Relaxed surfaces of GaBiO3 (R3m)

Miller indices refer to the conventional cell with roughly a = 5.6 Å, c = 7.0 Å. A slab's termination, or an adsorbate's site, needn't be the most stable one. Unless it was free, the lattice is the bulk crystal's, which may come from another functional.

A (10-11) slab (4 Bi, 4 Ga and 12 O atoms), relaxed in r2SCAN with the first 10 atoms held:
20
Lattice="3.9608 0 0 -0.0768 3.9601 0 0 0 28.4033" pbc="T T F"
Ga 3.89 0.069 11.189
O 1.817 0.262 11.378
O 3.657 2.139 11.378
Bi 2.111 1.814 12.901
O 3.657 0.298 13.255
Ga 3.813 0.145 15.149
O 1.74 0.337 15.338
O 3.58 2.214 15.338
Bi 2.034 1.889 16.861
O 3.58 0.373 17.214
O 1.91 0.139 7.43
O 3.782 2.047 7.43
Ga -0.064 3.947 7.412
Bi 2.165 1.762 8.964
O 3.735 0.222 9.296
Ga 3.733 0.224 19.126
O 1.639 0.491 19.196
O 3.425 2.312 19.196
Bi 2.031 1.893 20.797
O 3.517 0.435 21.096

A (11-20) slab (6 Bi, 6 Ga and 18 O atoms), relaxed in r2SCAN with the first 12 atoms held:
30
Lattice="3.9608 0 0 0.1536 5.6534 0 0 0 30.9556" pbc="T T F"
O 0.304 4.428 12.632
O 0.227 1.601 12.777
O 2.067 0.261 14.091
Bi 1.773 2.436 14.091
Ga 4.108 5.645 14.091
O 0.227 1.601 15.405
O 0.304 4.428 15.55
Ga 4.031 2.818 16.865
O 2.144 3.088 16.865
Bi 1.85 5.263 16.865
O 0.304 4.428 18.179
O 0.227 1.601 18.324
O 0.05 1.381 7.314
Bi 1.723 2.228 8.271
O 2.024 0.126 8.586
Ga 3.905 0.082 8.73
O 0.318 1.583 9.903
O 0.305 4.381 9.974
Ga 0.09 2.805 11.308
O 2.162 3.083 11.38
Bi 1.888 5.227 11.357
O 2.086 0.257 19.575
Bi 1.811 2.4 19.598
Ga 0.167 5.631 19.648
O 0.228 1.554 20.982
O 0.395 4.41 21.053
Ga 3.981 2.909 22.226
O 2.101 2.953 22.37
Bi 1.8 5.055 22.685
O 0.127 4.208 23.642

A (10-10) slab (7 Bi, 7 Ga and 21 O atoms), relaxed in r2SCAN with the first 13 atoms held:
35
Lattice="5.5469 0 0 0 6.9921 0 0 0 25.6687" pbc="T T F"
O 0 3.759 11.108
Bi 2.773 3.013 11.191
Ga 2.773 6.982 11.191
O 1.314 6.089 12.034
O 4.233 6.089 12.034
O 2.773 1.428 12.709
Bi 0 0.682 12.792
Ga 0 4.651 12.792
O 1.459 3.759 13.635
O 4.088 3.759 13.635
O 0 6.089 14.31
Ga 2.773 2.32 14.394
Bi 2.773 5.343 14.394
O 3.24 5.739 6.852
Bi 3.179 0.586 7.831
O 5.232 0.852 8.078
Ga 2.866 4.571 8.166
O 1.366 3.716 8.738
O 4.3 3.643 8.832
Ga 5.522 2.112 9.429
O 2.841 6.107 9.451
Bi 0.064 5.239 9.631
O 1.434 1.438 10.436
O 4.081 1.424 10.518
O 4.363 1.583 15.316
O 1.716 1.009 15.415
O 2.709 3.739 15.874
Ga 5.447 0.085 15.98
Bi 5.277 3.124 16.561
O 3.992 6.147 16.695
Bi 2.452 0.816 17.437
O 0.261 1.286 17.516
Ga 2.95 4.752 17.459
O 1.508 5.876 17.511
O 3.95 3.466 18.212

A (11-23) slab (12 Bi, 12 Ga and 36 O atoms), relaxed in r2SCAN with the first 22 atoms held:
60
Lattice="7.9216 0 0 -0.0768 8.7873 0 0 0 25.1658" pbc="T T F"
O 3.504 7.113 10.799
O 7.464 7.113 10.799
Ga 3.737 0.099 11.482
Ga 7.697 0.099 11.482
O 3.504 4.624 11.644
O 7.464 4.624 11.644
O 1.663 0.186 11.737
O 5.624 0.186 11.737
Bi 1.958 6.137 12.012
Bi 5.918 6.137 12.012
O 3.504 1.861 12.583
O 7.464 1.861 12.583
Ga 3.66 3.634 13.266
Ga 7.621 3.634 13.266
O 3.427 8.16 13.428
O 7.388 8.16 13.428
O 1.586 3.721 13.522
O 5.547 3.721 13.522
Bi 1.958 0.885 13.796
Bi 5.918 0.885 13.796
O 3.427 5.397 14.367
O 7.388 5.397 14.367
O 3.677 0.639 6.991
O 6.089 1.807 7.477
Ga 4.372 1.989 7.985
O 7.468 6.535 7.994
O 3.861 6.704 8.099
O 1.493 1.878 8.215
Bi 2.368 8.397 8.235
Ga 7.634 2.101 8.288
Bi 5.834 7.578 8.703
O 3.787 3.523 8.935
O 7.452 3.688 9.235
Ga 3.682 5.468 9.535
Ga 7.839 5.491 9.458
O 3.591 0.941 9.693
O 1.751 5.285 9.85
O 5.572 5.669 9.868
O 7.356 1.182 9.958
Bi 2.161 2.736 10.173
Bi 6.17 2.822 10.849
Ga 7.463 7.064 15.045
O 3.419 2.876 15.106
O 7.477 2.655 15.163
Ga 3.607 7.169 15.158
O 1.376 7.479 15.244
O 5.531 7.74 15.364
Bi 1.982 4.513 15.684
Bi 6.071 4.083 16.023
O 3.273 0.026 16.322
Ga 3.564 1.815 16.63
O 3.152 6.201 16.797
O 7.378 6.823 16.935
O 5.351 1.817 16.961
Ga 0.289 2.325 17.056
O 7.852 0.571 17.259
O 2.087 2.559 17.388
Bi 1.563 7.645 17.39
Bi 5.864 8.433 17.421
O 7.459 3.87 17.573

A (12-32) slab (14 Bi, 14 Ga and 42 O atoms), relaxed in r2SCAN with the first 24 atoms held:
70
Lattice="5.6555 0 0 0.2152 13.63 0 0 0 25.8088" pbc="T T F"
O 1.714 1.337 11.37
O 1.822 8.152 11.37
O 4.542 1.219 11.454
O 4.649 8.034 11.454
Bi 2.591 3.291 11.846
Bi 2.698 10.106 11.846
Ga 2.927 0.039 12.064
O 0.425 3.497 12.134
Ga 3.034 6.854 12.064
O 0.533 10.312 12.134
O 4.649 5.895 12.981
O 4.757 12.71 12.981
O 1.822 5.777 13.066
O 1.929 12.592 13.066
Bi 5.418 1.034 13.457
Bi 5.526 7.849 13.457
O 3.253 1.239 13.745
Ga 0.207 4.597 13.675
O 3.36 8.054 13.745
Ga 0.314 11.412 13.675
O 1.822 3.637 14.593
O 1.929 10.452 14.593
O 4.649 3.519 14.677
O 4.757 10.334 14.677
O 2.729 2.609 7.084
O 2.314 12.114 7.53
O 3.883 5.41 7.947
Ga 0.809 12.939 7.889
Ga 2.519 4.158 7.958
O 1.235 5.442 7.976
O 4.878 12.32 8.353
Bi 3.101 1.452 8.732
Bi 2.403 7.11 8.701
O 0.819 0.841 8.819
O 0.307 7.588 9.032
Ga 3.194 11.385 8.966
O 4.671 3.068 9.419
Bi 5.228 5.3 9.552
O 1.965 3.173 9.679
O 1.747 10.385 9.834
O 4.535 10.258 9.897
Ga 0.267 2.038 10.278
Ga 0.21 8.876 10.323
O 3.006 5.895 10.427
Bi 5.584 12.027 10.588
O 3.372 12.468 10.597
Bi 2.791 5.617 14.957
Bi 2.827 12.339 15.071
Ga 3.107 2.346 15.278
Ga 3.112 9.06 15.322
O 0.642 12.672 15.382
O 0.6 5.714 15.451
O 4.942 8.208 15.994
O 4.681 1.592 16.327
O 1.913 1.472 16.403
O 2.212 7.698 16.508
Bi 0.07 3.564 16.598
Bi 5.429 10.213 16.773
Ga 0.412 7.069 16.926
Ga 5.7 13.626 16.877
O 3.306 10.08 16.958
O 3.531 3.959 17.18
O 4.072 12.86 17.422
O 5.473 5.712 18.023
Bi 2.715 0.796 18.225
Ga 3.723 5.415 18.221
O 0.489 8.538 18.322
O 1.142 13.42 18.311
Bi 2.553 8.526 18.584
O 2.599 6.441 19.057

A (01-11) slab (16 Bi, 16 Ga and 48 O atoms), relaxed in r2SCAN with the first 30 atoms held:
80
Lattice="8.9251 0 0 3.4473 10.5445 0 0 0 25.0183" pbc="T T F"
O 9.137 2.849 10.753
O 10.86 8.121 10.753
Ga 7.193 3.484 11.189
Ga 8.917 8.756 11.189
O 2.128 0.84 11.309
O 2.945 3.338 11.309
O 3.851 6.112 11.309
O 4.668 8.61 11.309
Bi 4.186 1.549 11.581
Bi 5.91 6.822 11.581
O 5.587 4.009 12.073
O 7.311 9.281 12.073
Ga 3.644 4.645 12.509
Ga 5.367 9.917 12.509
O 7.503 2 12.629
O 8.32 4.498 12.629
O 9.227 7.272 12.629
O 10.044 9.771 12.629
Bi 9.562 2.71 12.901
Bi 11.285 7.982 12.901
O 2.038 5.17 13.393
O 3.761 10.442 13.393
Ga 7.295 0.533 13.829
Ga 9.019 5.805 13.829
O 3.047 0.387 13.949
O 3.954 3.16 13.949
O 4.77 5.659 13.949
O 5.677 8.433 13.949
Bi 6.012 3.87 14.221
Bi 7.736 9.142 14.221
O 5.381 1.985 7.181
O 6.869 7.507 7.374
O 5.88 4.593 7.613
Bi 8.939 7.94 7.609
O 7.812 9.848 7.616
Bi 7.089 2.907 7.673
O 8.708 5.722 7.988
Ga 3.361 10.193 7.984
O 7.186 0.17 8.235
O 3.906 8.537 8.253
Ga 6.815 5.918 8.448
O 1.214 0.739 8.452
Ga 5.058 0.74 8.461
O 1.806 3.577 8.749
O 2.669 6.064 8.826
Bi 6.158 9.009 8.854
Bi 3.815 4.25 9.105
O 3.729 1.699 9.447
O 5.465 6.872 9.482
Ga 1.736 1.972 9.745
O 8.232 7.869 9.674
O 6.612 2.302 9.826
Bi 9.631 5.226 9.848
Ga 3.466 7.426 9.806
O 7.336 5.004 10.082
O 9.009 10.467 10.244
Bi 7.571 0.455 10.569
O 5.75 1.152 14.693
O 7.42 6.251 14.742
O 8.509 1.549 15.119
O 10.088 6.758 15.239
Ga 5.351 7.066 15.218
O 9.408 4.338 15.33
O 10.927 9.709 15.294
Bi 1.176 0.003 15.422
Ga 3.885 1.713 15.357
Bi 2.61 5.07 15.451
O 3.622 7.21 15.983
O 1.991 2 16.055
Ga 10.947 8.095 16.198
O 4.077 0.032 16.309
Ga 9.186 2.807 16.272
O 6.432 7.963 16.452
O 4.851 2.719 16.717
Bi 6.077 0.199 16.85
Bi 7.854 6.546 16.842
O 6.083 5.298 16.935
Ga 6.312 3.563 17.248
O 9.68 8.611 17.389
O 7.961 2.97 17.625
